Relaxed structures from a DFT study of an O vacancy near the interface of amorphous SiO2 on amorphous InGaZnO4

They can include metastable forms and reference structures, such as a clean host or a free molecule. Learned potentials proposed many of the starting structures, and made any amorphous part.

A periodic cell (Ga20In20O149Si35Zn20), relaxed in r2SCAN:
244
Lattice="11 0 0 0 11 0 0 0 26.3236" pbc="T T T"
O 7.661 9.968 0.075
Si 9.346 10.097 0.059
O 9.77 0.581 0.356
O 6.731 1.898 0.438
O 1.547 7.516 0.535
Zn 8.849 2.165 0.622
O 4.653 3.764 0.575
Zn 0.424 5.832 0.587
Ga 6.311 0.14 0.683
O 2.177 2.553 0.72
O 2.193 10.489 0.839
In 5.406 5.809 0.925
O 9.523 6.096 0.994
O 6.632 7.489 1.14
O 10.012 9.095 1.186
In 8.606 7.658 1.885
Ga 0.93 8.753 1.922
Zn 2.979 3.924 1.973
In 1.989 1.067 2.225
O 8.996 3.249 2.208
O 1.014 4.758 2.181
O 6.127 10.541 2.377
O 4.301 5.403 2.678
Zn 4.623 9.355 2.696
O 2.768 8.484 2.84
Ga 10.667 3.605 2.854
O 10.979 7.517 3.106
O 0.374 1.971 3.227
O 5.937 2.756 3.239
O 0.797 10.259 3.15
O 3.596 10.992 3.383
Zn 7.814 2.453 3.474
O 3.028 2.635 3.453
Zn 3.649 6.966 3.726
O 8.16 8.603 3.698
Ga 5.531 4.452 3.783
O 6.988 5.6 3.906
Zn 0.789 5.913 3.876
Zn 7.359 10.343 3.919
Ga 2.316 9.885 4.158
O 8.58 0.827 4.313
In 5.29 0.976 4.26
O 5.114 8.189 4.335
O 10.373 4.522 4.508
In 10.69 0.606 4.639
Zn 6.834 7.397 4.834
In 9.955 8.213 4.799
O 2.395 6.138 4.939
Ga 2.64 2.221 5.176
O 1.801 0.576 5.396
In 8.409 4.96 5.355
O 4.774 4.576 5.466
O 7.317 3.175 5.619
O 2.65 8.981 5.719
O 8.565 6.981 5.843
O 10.69 9.838 5.784
O 4.304 1.889 5.982
O 0.152 6.991 6.108
Zn 4.726 8.922 6.125
O 10.229 1.873 6.338
O 1.915 3.55 6.33
Zn 10.914 3.698 6.322
Ga 3.171 4.997 6.279
In 8.107 1.37 6.438
Ga 1.84 7.511 6.525
Ga 5.648 3.489 6.751
O 6.169 7.856 7.002
O 8.128 10.435 7.221
In 1.95 10.499 7.248
O 9.454 4.781 7.288
O 3.016 6.405 7.438
Ga 9.976 6.632 7.521
O 6.185 1.761 7.618
Zn 9.997 9.838 7.609
O 4.259 10.124 7.573
Ga 4.512 0.946 7.717
O 6.606 4.884 7.689
Ga 7.478 8.826 7.849
O 4.046 3.902 7.932
O 2.734 1.246 8.231
O 1.576 8.622 8.178
O 9.181 8.137 8.284
Zn 10.445 1.693 8.399
Ga 2.42 3.041 8.429
Zn 5.699 6.547 8.437
O 8.549 2.218 8.469
O 0.282 10.973 8.482
Ga 7.988 4.025 8.608
O 0.589 3.276 8.777
O 0.356 6.183 8.783
Ga 6.813 1.452 9.427
In 2.295 6.963 9.407
O 4.358 7.617 9.506
O 6.849 9.155 9.566
O 5.018 0.708 9.696
Ga 10.789 4.699 9.668
In 4.759 9.596 9.774
O 6.646 3.281 9.93
Zn 4.849 4.076 9.856
O 8.953 4.909 9.935
Zn 0.913 9.629 9.983
O 3.132 3.032 10.248
O 6.284 6.101 10.448
O 3.48 5.552 10.587
O 2.836 10.108 10.745
O 7.681 0.682 10.847
In 8.367 9.601 10.907
O 10.313 10.31 10.876
In 3.115 1.12 10.962
O 1.386 7.997 11.092
Ga 7.934 5.839 11.233
O 0.537 4.98 11.335
Ga 4.768 6.72 11.336
O 9.766 2.513 11.414
Zn 2.363 4.261 11.53
O 8.958 7.307 11.662
Ga 10.564 0.888 11.829
In 7.738 2.647 11.82
O 1.259 1.598 11.96
O 4.765 8.502 12.035
O 5.706 2.508 12.343
In 0.145 6.909 12.361
Zn 10.564 3.837 12.607
O 7.614 4.635 12.591
In 2.693 8.938 12.727
O 7.575 9.472 12.833
O 3.595 1.107 13.042
O 4.569 5.719 13.083
O 9.916 0.06 13.417
O 2.19 6.869 13.396
Si 5.098 1.533 13.525
O 2.45 4.169 13.461
Ga 5.754 9.196 13.525
O 5.924 0.132 13.641
O 10.224 5.503 13.641
Zn 8.509 7.893 13.56
Zn 7.902 0.199 13.739
O 10.404 8.394 13.699
O 1.363 10.171 13.754
In 5.958 4.213 13.9
Si 3.114 5.621 13.9
In 1.895 2.03 13.981
O 8.207 2.1 14.007
O 10.849 2.692 14.138
Si 10.831 9.892 14.145
O 6.633 7.748 14.396
O 4.072 9.213 14.501
O 5.087 2.527 14.774
Si 9.457 2.552 14.969
Si 9.751 5.454 15.188
O 8.647 6.652 15.409
O 9.074 4.03 15.528
O 6.354 5.293 15.539
O 3.421 5.64 15.488
Si 6.992 6.728 15.623
O 10.369 10.032 15.71
O 2.114 2.03 15.957
O 0.033 5.679 16.127
Si 4.048 9.694 16.069
O 9.716 1.556 16.21
O 5.375 10.598 16.256
O 7.89 10.771 16.439
O 2.735 10.523 16.486
Si 9.495 0.015 16.646
Si 3.588 5.112 17.017
O 6.643 7.405 17.044
Si 2.465 1.009 17.123
O 4.402 3.741 17.073
O 4.216 8.464 17.088
Si 6.506 0.186 17.225
O 6.31 1.783 17.387
O 2.087 4.932 17.625
Si 0.579 5.514 17.628
Si 4.961 2.52 17.943
Si 5.25 7.504 17.874
O 3.782 1.412 17.999
O 4.44 6.117 17.968
O 1.251 0.941 18.187
O 9.902 10.778 18.181
O 0.59 7.011 18.253
O 10.58 4.573 18.497
O 6.469 10.524 18.701
Si 10.911 0.726 19.034
O 10.076 2.09 19.28
O 5.729 8.08 19.321
O 5.352 3.069 19.425
O 2.619 8.137 19.578
Si 1.18 7.398 19.693
Si 10.332 3.599 19.766
Si 5.881 9.608 19.89
O 4.362 9.982 20.333
O 0.282 0.047 20.441
O 3.113 3.967 20.438
O 1.386 6.04 20.534
O 0.181 8.406 20.468
O 0.641 3.545 20.699
Si 4.697 3.83 20.675
O 9.099 4.122 20.703
O 5.235 5.351 20.858
Si 3.342 8.844 20.854
Si 1.784 4.587 21.088
O 6.761 9.785 21.226
Si 0.614 9.734 21.305
O 4.051 7.669 21.732
O 2.185 9.598 21.692
O 4.965 3.004 22.038
Si 5.016 6.412 22.059
Si 8.816 3.965 22.29
O 6.494 6.952 22.375
O 7.542 3.018 22.542
O 1.935 4.758 22.681
O 10.823 9.821 22.686
O 8.911 8.023 22.846
Si 6.758 10.346 22.768
O 6.079 0.814 22.87
Si 6.111 2.413 23.008
O 10.154 3.433 23.018
O 8.525 5.403 23.038
O 8.331 10.58 23.13
Si 7.843 6.882 23.218
O 4.385 5.595 23.339
Si 9.451 9.458 23.409
O 6.072 9.317 23.781
Si 2.928 5.097 23.896
O 5.784 2.861 24.534
Si 10.565 3.468 24.591
O 2.357 6.38 24.725
O 0.744 2.394 24.826
O 2.98 3.734 24.783
O 7.545 6.931 24.822
O 9.776 9.395 24.983
O 2.983 0.96 25.101
O 2.812 9.116 25.079
O 10.891 4.969 25.172
Si 2.255 2.407 25.428
O 9.139 3.196 25.354
In 8.694 5.295 25.642
In 6.16 8.472 25.62
Si 2.743 7.608 25.715
Si 3.175 10.516 25.872
Si 5.955 3.209 26.106
O 4.292 7.304 26.202
O 6.881 4.554 26.318
O 4.794 10.34 26.253

A periodic cell (Ga20In20O149Si35Zn20, charge +1, net moment 1 μB), relaxed in r2SCAN:
244
Lattice="11 0 0 0 11 0 0 0 26.3236" pbc="T T T"
O 7.64 10.049 0.232
Si 9.312 10.056 0.156
O 4.663 10.262 0.194
O 6.664 1.87 0.388
Zn 0.456 5.711 0.514
O 1.582 7.389 0.523
O 9.848 0.532 0.633
Zn 8.71 2.151 0.639
O 4.546 3.674 0.591
Ga 6.209 0.144 0.744
O 1.937 2.386 0.658
O 1.911 10.294 0.714
In 5.393 5.78 0.929
O 9.554 5.924 0.974
O 6.668 7.464 1.161
O 9.974 8.97 1.165
In 0.81 0.814 1.581
Zn 2.853 3.709 1.906
Ga 0.966 8.616 1.913
In 8.659 7.442 1.953
O 9.007 3.212 2.201
O 1.05 4.709 2.159
O 6.155 10.924 2.581
O 4.346 5.518 2.682
O 2.688 8.526 2.837
Zn 4.692 9.434 2.796
Ga 10.646 3.661 2.864
O 6.094 3.051 3.083
O 10.945 7.427 3.079
O 0.627 10.222 3.098
O 0.354 1.997 3.213
O 3.612 10.961 3.267
Zn 7.737 10.384 3.529
In 4.869 1.513 3.623
Zn 7.875 2.594 3.616
O 3.214 2.853 3.583
Zn 3.638 7.053 3.676
O 8.224 8.594 3.657
Ga 5.593 4.677 3.786
O 7.106 5.745 3.926
Zn 0.848 5.887 3.893
Ga 2.255 10.035 4.061
O 5.154 8.271 4.327
O 8.516 0.871 4.373
O 10.393 4.547 4.518
In 10.69 0.68 4.713
In 10.034 8.248 4.796
O 2.449 6.176 4.925
Zn 6.885 7.505 4.9
Ga 2.668 2.237 5.216
O 1.799 0.608 5.316
In 8.451 5.058 5.437
O 4.867 4.633 5.475
O 7.393 3.216 5.583
O 2.624 9.05 5.632
O 4.439 1.761 5.765
O 10.716 9.888 5.798
O 8.627 7.09 5.898
O 0.202 7.014 6.109
Zn 4.652 8.85 6.148
O 1.97 3.599 6.314
Ga 3.24 5.042 6.259
O 10.261 1.939 6.362
Zn 10.965 3.766 6.39
In 8.157 1.435 6.519
Ga 1.89 7.557 6.496
Ga 5.73 3.542 6.743
O 6.193 7.871 6.973
O 8.127 10.446 7.138
In 1.957 10.515 7.201
O 9.513 4.848 7.318
O 3.088 6.464 7.407
O 4.292 10.123 7.54
Ga 4.565 0.943 7.579
O 6.218 1.808 7.585
Ga 10.033 6.712 7.551
Zn 10.005 9.895 7.627
O 6.697 4.928 7.663
Ga 7.502 8.852 7.833
O 4.109 3.91 7.882
O 2.786 1.313 7.99
O 1.62 8.651 8.152
O 9.215 8.205 8.328
Ga 2.466 3.062 8.398
O 0.325 0.018 8.47
Zn 10.482 1.732 8.47
O 8.587 2.259 8.5
Zn 5.753 6.58 8.455
O 0.629 3.329 8.735
Ga 8.02 4.059 8.654
O 0.405 6.229 8.796
In 2.341 6.998 9.396
Ga 6.769 1.482 9.45
O 4.393 7.642 9.507
O 6.862 9.202 9.537
O 4.997 0.747 9.632
Ga 10.831 4.737 9.668
Zn 4.857 4.099 9.846
In 4.771 9.631 9.753
O 6.651 3.316 9.922
O 8.996 4.934 9.961
Zn 0.95 9.658 9.987
O 3.144 3.025 10.205
O 6.328 6.144 10.445
O 3.529 5.55 10.562
O 2.862 10.145 10.729
O 7.675 0.7 10.833
O 10.333 10.346 10.846
In 8.389 9.613 10.893
In 3.167 1.144 11.012
O 1.423 8.019 11.088
O 0.577 4.989 11.334
Ga 7.965 5.863 11.254
Ga 4.801 6.738 11.34
O 9.795 2.518 11.404
Zn 2.398 4.267 11.514
O 8.992 7.33 11.662
Ga 10.601 0.9 11.836
In 7.766 2.647 11.833
O 1.294 1.623 11.969
O 4.778 8.518 12.041
O 5.721 2.486 12.328
In 0.175 6.921 12.358
Zn 10.599 3.841 12.606
O 7.621 4.639 12.586
In 2.716 8.945 12.743
O 7.591 9.482 12.813
O 3.622 1.107 13.078
O 4.59 5.73 13.074
O 9.94 0.061 13.406
O 2.482 4.168 13.444
O 2.209 6.87 13.389
Si 5.133 1.536 13.541
Ga 5.771 9.204 13.536
O 10.236 5.507 13.628
Zn 8.536 7.917 13.563
O 5.951 0.133 13.675
Zn 7.929 0.198 13.732
O 10.434 8.4 13.697
O 1.384 10.185 13.755
In 5.98 4.231 13.905
Si 3.134 5.624 13.895
In 1.914 2.042 14.001
O 8.229 2.1 13.998
O 10.866 2.691 14.14
Si 10.851 9.899 14.147
O 6.663 7.766 14.397
O 4.089 9.213 14.516
O 5.134 2.545 14.777
Si 9.472 2.552 14.971
Si 9.764 5.459 15.177
O 8.665 6.658 15.406
O 9.086 4.033 15.518
O 6.365 5.313 15.543
O 3.434 5.636 15.482
Si 7.012 6.745 15.627
O 10.366 10.033 15.702
O 2.125 2.033 15.975
O 0.048 5.682 16.115
Si 4.054 9.688 16.088
O 9.715 1.548 16.21
O 5.381 10.586 16.293
O 2.74 10.521 16.498
O 7.894 10.758 16.489
Si 9.5 0.007 16.657
Si 3.596 5.109 17.014
O 6.652 7.424 17.045
Si 2.473 1.006 17.138
O 4.395 3.728 17.062
O 4.207 8.452 17.105
Si 6.509 0.174 17.267
O 6.316 1.775 17.415
O 2.094 4.954 17.626
Si 0.576 5.508 17.621
Si 4.962 2.52 17.944
Si 5.257 7.495 17.876
O 3.789 1.407 18.016
O 4.465 6.098 17.966
O 1.262 0.947 18.208
O 9.933 10.752 18.183
O 0.545 6.991 18.279
O 10.582 4.54 18.468
O 6.451 10.524 18.754
Si 10.919 0.715 19.041
O 10.053 2.063 19.27
O 5.724 8.058 19.333
O 5.339 3.094 19.422
O 2.579 8.068 19.623
Si 10.318 3.574 19.737
Si 1.112 7.382 19.725
Si 5.844 9.582 19.913
O 4.316 9.934 20.341
O 3.102 4.091 20.387
O 0.29 0.057 20.462
O 0.131 8.425 20.478
O 1.253 6.04 20.609
O 0.631 3.509 20.67
Si 4.671 3.862 20.655
O 9.075 4.107 20.663
O 5.295 5.344 20.902
Si 3.309 8.795 20.88
Si 1.739 4.583 21.073
Si 0.596 9.737 21.321
O 6.685 9.724 21.285
O 2.158 9.556 21.724
O 4.03 7.631 21.774
O 4.853 2.992 22.012
Si 5.004 6.384 22.104
Si 8.755 3.96 22.239
O 7.431 3.088 22.515
O 6.45 6.968 22.505
O 1.903 4.66 22.675
O 10.806 9.84 22.71
O 6.028 0.829 22.826
Si 6.72 10.369 22.786
O 8.881 8.066 22.912
Si 6.019 2.426 22.968
O 10.056 3.345 22.974
O 8.542 5.412 23.001
O 8.303 10.637 23.083
Si 7.856 6.876 23.25
O 4.353 5.514 23.346
Si 9.415 9.525 23.411
Si 2.9 4.991 23.881
O 6.083 9.423 23.92
O 5.676 2.835 24.508
Si 10.507 3.333 24.528
O 0.68 2.227 24.712
O 2.333 6.261 24.732
O 2.913 3.616 24.773
O 7.606 6.887 24.867
O 9.708 9.573 25.001
O 2.948 0.839 25.133
O 10.86 4.812 25.137
O 2.861 9.008 25.068
O 9.097 3.045 25.33
Si 2.175 2.285 25.365
In 8.671 5.176 25.625
In 6.202 8.401 25.65
Si 2.766 7.495 25.693
Si 3.092 10.397 25.914
Si 5.844 3.174 26.076
O 4.331 7.213 26.133
O 6.796 4.504 26.275

A periodic cell (Ga20In20O149Si35Zn20, charge +1, net moment 1 μB), relaxed in r2SCAN:
244
Lattice="11 0 0 0 11 0 0 0 26.3236" pbc="T T T"
Si 9.282 10.085 0.169
O 4.65 10.261 0.24
O 7.583 9.962 0.254
O 6.663 1.877 0.408
Zn 0.471 5.748 0.531
O 1.57 7.437 0.522
O 4.607 3.747 0.566
Ga 6.224 0.148 0.73
O 9.691 0.53 0.665
Zn 8.789 2.164 0.666
O 2.128 2.486 0.702
O 1.937 10.364 0.753
In 5.414 5.781 0.915
O 9.571 5.942 0.984
O 6.667 7.441 1.175
O 9.98 8.976 1.156
Zn 2.957 3.905 1.934
In 8.666 7.466 1.929
Ga 0.902 8.717 1.863
In 1.706 0.975 2.097
O 9.003 3.271 2.227
O 1.064 4.735 2.179
Zn 4.577 9.414 2.646
O 6.071 10.892 2.58
O 4.301 5.461 2.671
O 2.693 8.497 2.823
Ga 10.664 3.655 2.862
O 6.053 3.018 3.091
O 10.952 7.471 3.081
O 0.675 10.233 3.141
O 3.444 10.987 3.157
O 0.362 2.013 3.285
O 3.07 2.617 3.435
Zn 7.69 10.377 3.491
In 4.875 1.442 3.635
Zn 7.864 2.593 3.589
O 8.206 8.598 3.641
Zn 3.643 7.034 3.693
Ga 5.593 4.654 3.782
O 7.061 5.751 3.927
Zn 0.835 5.919 3.878
Ga 2.24 9.903 4.125
O 5.124 8.318 4.28
O 8.467 0.858 4.357
O 10.392 4.566 4.515
In 10.647 0.631 4.673
In 10.008 8.233 4.794
O 2.444 6.158 4.93
Zn 6.857 7.527 4.861
Ga 2.625 2.179 5.197
O 1.777 0.54 5.327
O 4.805 4.537 5.44
In 8.452 5.065 5.403
O 7.381 3.235 5.572
O 4.384 1.664 5.71
O 2.633 8.987 5.678
O 10.678 9.868 5.805
O 8.592 7.089 5.88
O 0.177 6.999 6.115
Zn 4.66 8.853 6.134
O 10.239 1.91 6.338
O 1.947 3.558 6.266
Zn 10.938 3.74 6.348
Ga 3.208 5.003 6.263
In 8.133 1.431 6.49
Ga 1.863 7.512 6.536
Ga 5.736 3.566 6.753
O 6.172 7.865 6.963
In 1.939 10.494 7.222
O 8.096 10.458 7.168
O 9.487 4.838 7.308
O 3.046 6.405 7.434
O 6.184 1.822 7.546
O 4.278 10.111 7.54
Ga 4.547 0.931 7.565
Ga 10.012 6.696 7.557
Zn 9.977 9.894 7.631
O 6.671 4.945 7.67
Ga 7.481 8.845 7.827
O 4.084 3.884 7.869
O 2.771 1.3 7.98
O 1.605 8.631 8.17
O 9.192 8.193 8.318
Zn 10.459 1.723 8.44
Ga 2.449 3.041 8.405
O 0.303 0.007 8.477
O 8.559 2.255 8.477
Zn 5.74 6.59 8.47
Ga 8.013 4.064 8.639
O 0.614 3.318 8.719
O 0.382 6.221 8.805
Ga 6.763 1.482 9.42
In 2.325 6.977 9.42
O 4.372 7.633 9.511
O 6.844 9.172 9.539
O 4.994 0.742 9.609
Ga 10.821 4.721 9.669
In 4.758 9.624 9.748
Zn 4.843 4.086 9.845
O 6.637 3.312 9.905
O 8.986 4.921 9.958
Zn 0.933 9.646 9.998
O 3.129 3.011 10.206
O 6.323 6.145 10.451
O 3.527 5.533 10.571
O 2.855 10.138 10.727
O 7.662 0.694 10.806
In 8.371 9.614 10.888
O 10.321 10.334 10.857
In 3.161 1.134 11.021
O 1.415 8.011 11.1
O 0.569 4.976 11.334
Ga 7.96 5.853 11.255
Ga 4.796 6.728 11.349
O 9.784 2.506 11.404
Zn 2.389 4.252 11.523
O 8.99 7.316 11.667
Ga 10.594 0.89 11.843
In 7.753 2.629 11.823
O 1.287 1.615 11.975
O 4.771 8.511 12.044
O 5.709 2.474 12.318
In 0.166 6.911 12.367
Zn 10.582 3.832 12.606
O 7.618 4.62 12.579
In 2.712 8.935 12.752
O 7.587 9.481 12.814
O 3.614 1.099 13.085
O 4.589 5.722 13.079
O 9.935 0.055 13.416
O 2.207 6.859 13.389
Si 5.128 1.53 13.539
O 2.482 4.159 13.451
Ga 5.767 9.199 13.536
O 10.236 5.497 13.635
Zn 8.532 7.914 13.561
O 5.947 0.127 13.673
O 10.429 8.393 13.705
Zn 7.925 0.188 13.758
O 1.38 10.178 13.758
In 5.985 4.224 13.907
Si 3.133 5.616 13.9
In 1.905 2.035 14.01
O 8.222 2.094 13.998
O 10.859 2.686 14.139
Si 10.848 9.892 14.155
O 6.661 7.76 14.394
O 4.087 9.209 14.518
O 5.136 2.54 14.773
Si 9.465 2.548 14.973
Si 9.762 5.453 15.184
O 8.663 6.654 15.407
O 9.08 4.029 15.521
O 6.364 5.31 15.543
O 3.433 5.635 15.486
Si 7.011 6.741 15.627
O 10.37 10.03 15.712
O 2.115 2.029 15.984
O 0.043 5.677 16.125
Si 4.053 9.685 16.09
O 9.715 1.547 16.213
O 5.383 10.579 16.291
O 2.742 10.521 16.499
O 7.895 10.759 16.48
Si 9.502 0.007 16.663
Si 3.597 5.108 17.018
O 6.651 7.425 17.042
Si 2.471 1.002 17.147
O 4.392 3.725 17.059
O 4.204 8.447 17.105
Si 6.51 0.174 17.263
O 6.314 1.774 17.407
O 2.095 4.96 17.631
Si 0.576 5.51 17.631
Si 4.963 2.52 17.944
Si 5.258 7.495 17.877
O 3.79 1.407 18.019
O 4.47 6.096 17.967
O 1.264 0.932 18.219
O 9.925 10.756 18.19
O 0.539 6.995 18.285
O 10.591 4.536 18.48
O 6.457 10.525 18.749
Si 10.919 0.709 19.054
O 10.064 2.064 19.285
O 5.726 8.063 19.33
O 5.351 3.1 19.415
O 2.575 8.075 19.622
Si 1.113 7.382 19.732
Si 10.342 3.572 19.755
Si 5.842 9.588 19.909
O 4.311 9.944 20.323
O 3.125 4.091 20.399
O 0.281 0.045 20.474
O 0.133 8.416 20.499
O 1.266 6.034 20.601
O 0.662 3.501 20.677
Si 4.697 3.873 20.655
O 9.114 4.114 20.693
O 5.31 5.361 20.888
Si 3.311 8.804 20.874
Si 1.761 4.585 21.081
Si 0.595 9.731 21.341
O 6.674 9.728 21.283
O 2.163 9.559 21.729
O 4.048 7.647 21.762
O 4.904 3.013 22.012
Si 5.024 6.4 22.092
Si 8.801 3.955 22.269
O 7.486 3.063 22.525
O 6.473 6.976 22.489
O 1.924 4.689 22.681
O 10.815 9.838 22.735
O 6.036 0.834 22.83
Si 6.72 10.369 22.787
O 8.899 8.06 22.905
Si 6.06 2.43 22.971
O 10.111 3.361 23.006
O 8.556 5.406 23.028
O 8.305 10.628 23.069
Si 7.87 6.877 23.249
O 4.377 5.54 23.34
Si 9.415 9.522 23.424
Si 2.928 5.013 23.884
O 6.074 9.429 23.921
O 5.725 2.852 24.507
Si 10.55 3.361 24.568
O 2.364 6.279 24.746
O 0.725 2.273 24.794
O 2.963 3.635 24.761
O 7.609 6.899 24.865
O 9.661 9.554 25.016
O 2.845 9.036 25.077
O 2.984 0.865 25.152
O 10.898 4.854 25.151
Si 2.233 2.321 25.404
O 9.132 3.088 25.353
In 8.707 5.202 25.62
Si 2.767 7.522 25.705
In 6.22 8.401 25.651
Si 3.089 10.418 25.922
Si 5.901 3.194 26.072
O 4.328 7.251 26.172
O 6.857 4.515 26.282

A periodic cell (Ga20In20O149Si35Zn20, charge +2), relaxed in r2SCAN:
244
Lattice="11 0 0 0 11 0 0 0 26.3236" pbc="T T T"
O 6.841 4.432 0.007
Si 9.351 10.044 0.181
O 7.681 9.996 0.31
O 4.695 10.215 0.382
O 6.691 1.795 0.457
Zn 0.452 5.703 0.536
O 1.598 7.362 0.543
Zn 8.742 2.115 0.63
O 4.582 3.616 0.624
O 9.892 0.516 0.652
O 1.944 2.382 0.703
O 1.916 10.265 0.77
Ga 6.296 0.075 0.929
In 5.422 5.722 0.921
O 9.545 5.953 0.97
O 6.656 7.434 1.179
O 10.037 8.953 1.172
In 0.832 0.799 1.621
Zn 2.865 3.704 1.928
In 8.647 7.486 1.928
Ga 0.953 8.595 1.911
O 9.038 3.2 2.181
O 1.05 4.697 2.187
O 4.335 5.476 2.664
Zn 4.65 9.424 2.741
O 2.678 8.497 2.84
O 6.194 10.874 2.771
Ga 10.666 3.619 2.874
O 6.09 2.99 3.087
O 10.938 7.409 3.09
O 0.61 10.193 3.149
O 3.563 10.959 3.231
O 0.393 1.974 3.26
Zn 7.878 2.515 3.539
In 4.859 1.464 3.629
O 3.235 2.848 3.607
Zn 3.637 7.019 3.651
O 8.178 8.541 3.676
Ga 5.551 4.603 3.776
O 7.068 5.663 3.908
Zn 0.82 5.867 3.906
Ga 2.253 10.003 4.058
Zn 7.533 10.277 4.179
O 8.575 0.892 4.327
O 5.138 8.258 4.287
O 10.386 4.491 4.529
In 10.683 0.625 4.726
In 9.981 8.223 4.776
O 2.451 6.152 4.921
Zn 6.843 7.406 4.856
Ga 2.658 2.203 5.215
O 1.79 0.567 5.344
In 8.427 4.959 5.385
O 4.853 4.606 5.473
O 7.358 3.149 5.583
O 2.632 9.025 5.623
O 4.435 1.71 5.754
O 8.611 6.975 5.877
O 10.522 9.865 5.856
O 0.168 6.978 6.051
Zn 4.673 8.843 6.119
O 1.957 3.568 6.305
Ga 3.235 5.008 6.277
O 7.469 10.316 6.29
O 10.247 1.871 6.39
Zn 10.954 3.696 6.389
Ga 1.873 7.501 6.408
In 8.134 1.353 6.479
Ga 5.736 3.524 6.736
O 6.161 7.794 6.922
In 2.073 10.514 7.218
O 9.477 4.754 7.287
O 3.021 6.441 7.411
Ga 9.943 6.631 7.455
O 4.272 10.113 7.532
Ga 4.592 0.934 7.565
O 6.217 1.801 7.608
Ga 7.483 8.946 7.561
O 6.694 4.893 7.655
Zn 10.529 9.466 7.779
O 4.092 3.912 7.864
O 2.828 1.328 7.99
O 1.47 8.626 8.028
O 9.139 8.232 8.165
Ga 2.454 3.058 8.403
Zn 5.771 6.586 8.434
O 0.435 0.002 8.508
Zn 10.486 1.661 8.452
O 8.565 2.148 8.487
Ga 8.018 3.993 8.622
O 0.61 3.311 8.723
O 0.308 6.246 8.753
O 6.94 9.499 9.267
In 2.28 7.032 9.358
Ga 6.749 1.474 9.49
O 4.365 7.686 9.462
Ga 10.805 4.734 9.645
O 4.987 0.746 9.659
Zn 4.85 4.114 9.815
In 4.809 9.644 9.754
O 6.645 3.32 9.909
O 8.966 4.918 9.919
O 3.144 3.048 10.2
Zn 0.998 9.812 10.165
O 6.319 6.216 10.395
O 3.508 5.586 10.512
In 8.366 9.662 10.815
O 2.885 10.179 10.753
O 10.294 10.441 10.812
O 7.662 0.742 10.896
In 3.203 1.183 11.045
O 1.411 8.058 11.05
Ga 7.955 5.89 11.198
O 0.568 5.03 11.298
Ga 4.774 6.758 11.31
O 9.789 2.588 11.39
Zn 2.39 4.304 11.489
O 8.989 7.36 11.583
Ga 10.579 0.975 11.848
In 7.757 2.71 11.84
O 1.298 1.639 11.96
O 4.789 8.546 12.004
O 5.699 2.511 12.312
In 0.165 6.951 12.332
Zn 10.605 3.893 12.609
O 7.586 4.703 12.553
O 7.562 9.492 12.717
In 2.736 8.96 12.771
O 4.571 5.758 13.039
O 3.622 1.13 13.107
O 9.924 0.086 13.383
O 2.46 4.197 13.415
O 2.2 6.898 13.365
Si 5.141 1.567 13.546
Zn 8.518 7.941 13.5
Ga 5.775 9.232 13.52
Zn 7.925 0.225 13.634
O 10.236 5.55 13.622
O 10.403 8.429 13.646
O 5.957 0.156 13.664
O 1.364 10.193 13.72
In 5.969 4.276 13.905
Si 3.122 5.646 13.878
In 1.906 2.076 14.007
O 8.221 2.127 13.963
O 10.852 2.701 14.113
Si 10.832 9.918 14.125
O 6.691 7.813 14.373
O 4.1 9.231 14.505
O 5.158 2.58 14.775
Si 9.458 2.569 14.954
Si 9.761 5.486 15.178
O 8.67 6.689 15.407
O 9.075 4.055 15.485
O 6.356 5.372 15.524
O 3.434 5.632 15.459
Si 7.021 6.795 15.62
O 10.351 10.046 15.675
O 2.123 2.08 15.976
O 0.041 5.68 16.126
Si 4.054 9.717 16.084
O 9.697 1.558 16.184
O 5.389 10.598 16.291
O 2.741 10.566 16.456
O 7.893 10.756 16.515
Si 9.495 0.017 16.649
Si 3.602 5.114 17.002
O 6.634 7.482 17.024
Si 2.475 1.039 17.131
O 4.423 3.746 17.064
O 4.18 8.48 17.101
Si 6.51 0.179 17.284
O 6.323 1.782 17.422
O 2.101 4.944 17.609
Si 0.58 5.492 17.631
O 4.461 6.122 17.94
Si 5.241 7.524 17.865
O 3.794 1.426 18.006
Si 4.974 2.533 17.952
O 1.269 0.969 18.201
O 9.957 10.755 18.163
O 0.556 6.967 18.305
O 10.596 4.515 18.48
O 6.431 10.534 18.774
Si 10.934 0.708 19.041
O 10.057 2.047 19.293
O 5.708 8.067 19.327
O 5.348 3.091 19.436
O 2.585 8.047 19.653
Si 10.333 3.557 19.756
Si 1.12 7.355 19.753
Si 5.831 9.582 19.929
O 0.314 0.026 20.448
O 3.12 4.067 20.421
O 4.304 9.931 20.366
O 0.132 8.395 20.503
O 1.267 6.016 20.641
O 0.649 3.485 20.685
Si 4.692 3.853 20.679
O 9.1 4.098 20.697
O 5.303 5.342 20.914
Si 3.31 8.781 20.908
Si 1.754 4.557 21.102
Si 0.596 9.716 21.331
O 6.669 9.695 21.309
O 4.047 7.627 21.803
O 2.152 9.53 21.756
O 4.898 2.996 22.044
Si 5.017 6.374 22.122
Si 8.789 3.929 22.271
O 6.468 6.947 22.527
O 7.477 3.039 22.552
O 1.918 4.624 22.708
O 10.79 9.841 22.711
O 6.021 0.804 22.838
Si 6.705 10.341 22.809
Si 6.052 2.398 22.994
O 10.105 3.33 22.997
O 8.897 8.03 22.959
O 8.554 5.371 23.063
O 8.284 10.598 23.116
Si 7.866 6.843 23.282
O 4.371 5.5 23.366
Si 9.416 9.505 23.429
Si 2.92 4.973 23.902
O 6.057 9.414 23.962
O 5.727 2.783 24.549
Si 10.551 3.3 24.55
O 0.729 2.198 24.743
O 2.352 6.253 24.745
O 2.946 3.607 24.817
O 7.596 6.852 24.9
O 9.716 9.564 25.021
O 2.928 9.001 25.146
O 3.02 0.825 25.242
O 10.886 4.777 25.181
O 9.128 3.009 25.333
Si 2.217 2.27 25.413
In 8.691 5.138 25.63
Si 2.791 7.469 25.721
In 6.207 8.373 25.666
Si 3.141 10.376 26.015
Si 5.883 3.102 26.12
O 4.352 7.166 26.163
